Relaxed structures: MgCd4O5

A uniaxial stress strained MgCd4O5 along [001]. Positive strain is tensile. The atoms and the rest of the lattice relaxed, so that the only stress is the imposed one.

MgCd4O5 (I-4), relaxed in HSE06:
{"group": "I-4", "cell": {"a": 7.837, "c": 4.979}, "sites": [["Cd", "8g", 0.1029, 0.2949, 0.4986], ["Mg", "2a", 0, 0, 0], ["O", "2d", 0, 0.5, 0.75], ["O", "8g", 0.0901, 0.8141, 0.2282]]}

MgCd4O5 (I-4), relaxed in PBEsol0+SOC:
{"group": "I-4", "cell": {"a": 7.754, "c": 4.928}, "sites": [["Cd", "8g", 0.1028, 0.295, 0.4985], ["Mg", "2a", 0, 0, 0], ["O", "2d", 0, 0.5, 0.75], ["O", "8g", 0.0904, 0.8136, 0.2289]]}

MgCd4O5 (I-4), -0.75% uniaxial strain along [001], relaxed in HSE06:
{"group": "I-4", "cell": {"a": 7.863, "c": 4.942}, "sites": [["Cd", "8g", 0.1028, 0.295, 0.4984], ["Mg", "2a", 0, 0, 0], ["O", "2d", 0, 0.5, 0.75], ["O", "8g", 0.0902, 0.8141, 0.228]]}

MgCd4O5 (I-4), -0.75% uniaxial strain along [001], relaxed in PBEsol:
{"group": "I-4", "cell": {"a": 7.838, "c": 4.929}, "sites": [["Cd", "8g", 0.1027, 0.2952, 0.4978], ["Mg", "2a", 0, 0, 0], ["O", "2d", 0, 0.5, 0.75], ["O", "8g", 0.0906, 0.8138, 0.2287]]}

MgCd4O5 (I-4), -0.75% uniaxial strain along [001], relaxed in r2SCAN:
{"group": "I-4", "cell": {"a": 7.856, "c": 4.945}, "sites": [["Cd", "8g", 0.1029, 0.2949, 0.4979], ["Mg", "2a", 0, 0, 0], ["O", "2d", 0, 0.5, 0.75], ["O", "8g", 0.0899, 0.8146, 0.2274]]}

MgCd4O5 (I-4), -0.75% uniaxial strain along [001], relaxed in r2SCAN+D4:
{"group": "I-4", "cell": {"a": 7.832, "c": 4.932}, "sites": [["Cd", "8g", 0.1029, 0.2948, 0.4978], ["Mg", "2a", 0, 0, 0], ["O", "2d", 0, 0.5, 0.75], ["O", "8g", 0.0899, 0.8148, 0.2272]]}

MgCd4O5 (I-4), -0.75% uniaxial strain along [001], relaxed in PBEsol0+SOC:
{"group": "I-4", "cell": {"a": 7.781, "c": 4.891}, "sites": [["Cd", "8g", 0.1027, 0.2951, 0.4983], ["Mg", "2a", 0, 0, 0], ["O", "2d", 0, 0.5, 0.75], ["O", "8g", 0.0905, 0.8136, 0.2287]]}

MgCd4O5 (I-4), -1.5% uniaxial strain along [001], relaxed in HSE06:
{"group": "I-4", "cell": {"a": 7.89, "c": 4.904}, "sites": [["Cd", "8g", 0.1027, 0.2951, 0.4982], ["Mg", "2a", 0, 0, 0], ["O", "2d", 0, 0.5, 0.75], ["O", "8g", 0.0903, 0.814, 0.2279]]}

MgCd4O5 (I-4), -1.5% uniaxial strain along [001], relaxed in PBEsol:
{"group": "I-4", "cell": {"a": 7.865, "c": 4.891}, "sites": [["Cd", "8g", 0.1027, 0.2953, 0.4976], ["Mg", "2a", 0, 0, 0], ["O", "2d", 0, 0.5, 0.75], ["O", "8g", 0.0907, 0.8138, 0.2286]]}

MgCd4O5 (I-4), -1.5% uniaxial strain along [001], relaxed in r2SCAN:
{"group": "I-4", "cell": {"a": 7.883, "c": 4.907}, "sites": [["Cd", "8g", 0.1029, 0.295, 0.4977], ["Mg", "2a", 0, 0, 0], ["O", "2d", 0, 0.5, 0.75], ["O", "8g", 0.0901, 0.8146, 0.2272]]}

MgCd4O5 (I-4), -1.5% uniaxial strain along [001], relaxed in r2SCAN+D4:
{"group": "I-4", "cell": {"a": 7.859, "c": 4.895}, "sites": [["Cd", "8g", 0.1029, 0.2949, 0.4976], ["Mg", "2a", 0, 0, 0], ["O", "2d", 0, 0.5, 0.75], ["O", "8g", 0.09, 0.8148, 0.227]]}

MgCd4O5 (I-4), -1.5% uniaxial strain along [001], relaxed in PBEsol0+SOC:
{"group": "I-4", "cell": {"a": 7.807, "c": 4.855}, "sites": [["Cd", "8g", 0.1027, 0.2952, 0.4982], ["Mg", "2a", 0, 0, 0], ["O", "2d", 0, 0.5, 0.75], ["O", "8g", 0.0906, 0.8135, 0.2285]]}

MgCd4O5 (I-4), -2.25% uniaxial strain along [001], relaxed in HSE06:
{"group": "I-4", "cell": {"a": 7.916, "c": 4.867}, "sites": [["Cd", "8g", 0.1027, 0.2951, 0.4981], ["Mg", "2a", 0, 0, 0], ["O", "2d", 0, 0.5, 0.75], ["O", "8g", 0.0905, 0.814, 0.2277]]}

MgCd4O5 (I-4), -2.25% uniaxial strain along [001], relaxed in PBEsol:
{"group": "I-4", "cell": {"a": 7.892, "c": 4.854}, "sites": [["Cd", "8g", 0.1027, 0.2954, 0.4974], ["Mg", "2a", 0, 0, 0], ["O", "2d", 0, 0.5, 0.75], ["O", "8g", 0.0908, 0.8138, 0.2284]]}

MgCd4O5 (I-4), -2.25% uniaxial strain along [001], relaxed in r2SCAN:
{"group": "I-4", "cell": {"a": 7.91, "c": 4.87}, "sites": [["Cd", "8g", 0.1029, 0.2951, 0.4975], ["Mg", "2a", 0, 0, 0], ["O", "2d", 0, 0.5, 0.75], ["O", "8g", 0.0902, 0.8147, 0.2271]]}

MgCd4O5 (I-4), -2.25% uniaxial strain along [001], relaxed in r2SCAN+D4:
{"group": "I-4", "cell": {"a": 7.887, "c": 4.857}, "sites": [["Cd", "8g", 0.1029, 0.295, 0.4974], ["Mg", "2a", 0, 0, 0], ["O", "2d", 0, 0.5, 0.75], ["O", "8g", 0.0901, 0.8148, 0.2269]]}

MgCd4O5 (I-4), -2.25% uniaxial strain along [001], relaxed in PBEsol0+SOC:
{"group": "I-4", "cell": {"a": 7.834, "c": 4.818}, "sites": [["Cd", "8g", 0.1026, 0.2952, 0.498], ["Mg", "2a", 0, 0, 0], ["O", "2d", 0, 0.5, 0.75], ["O", "8g", 0.0908, 0.8135, 0.2283]]}

MgCd4O5 (I-4), -2.25% uniaxial strain along [001], other dimensions held, relaxed in HSE06:
{"group": "I-4", "cell": {"a": 7.837, "c": 4.867}, "sites": [["Cd", "8g", 0.1028, 0.2949, 0.498], ["Mg", "2a", 0, 0, 0], ["O", "2d", 0, 0.5, 0.75], ["O", "8g", 0.0902, 0.8142, 0.2274]]}

MgCd4O5 (I-4), -2.25% uniaxial strain along [001], other dimensions held, relaxed in PBEsol:
{"group": "I-4", "cell": {"a": 7.811, "c": 4.854}, "sites": [["Cd", "8g", 0.1027, 0.2951, 0.4974], ["Mg", "2a", 0, 0, 0], ["O", "2d", 0, 0.5, 0.75], ["O", "8g", 0.0906, 0.814, 0.2281]]}

MgCd4O5 (I-4), -2.25% uniaxial strain along [001], other dimensions held, relaxed in r2SCAN:
{"group": "I-4", "cell": {"a": 7.829, "c": 4.87}, "sites": [["Cd", "8g", 0.1029, 0.2948, 0.4974], ["Mg", "2a", 0, 0, 0], ["O", "2d", 0, 0.5, 0.75], ["O", "8g", 0.09, 0.8148, 0.2268]]}

MgCd4O5 (I-4), -2.25% uniaxial strain along [001], other dimensions held, relaxed in r2SCAN+D4:
{"group": "I-4", "cell": {"a": 7.805, "c": 4.857}, "sites": [["Cd", "8g", 0.1029, 0.2947, 0.4973], ["Mg", "2a", 0, 0, 0], ["O", "2d", 0, 0.5, 0.75], ["O", "8g", 0.0899, 0.815, 0.2266]]}

MgCd4O5 (I-4), -2.25% uniaxial strain along [001], other dimensions held, relaxed in PBEsol0+SOC:
{"group": "I-4", "cell": {"a": 7.755, "c": 4.818}, "sites": [["Cd", "8g", 0.1027, 0.295, 0.498], ["Mg", "2a", 0, 0, 0], ["O", "2d", 0, 0.5, 0.75], ["O", "8g", 0.0905, 0.8138, 0.228]]}
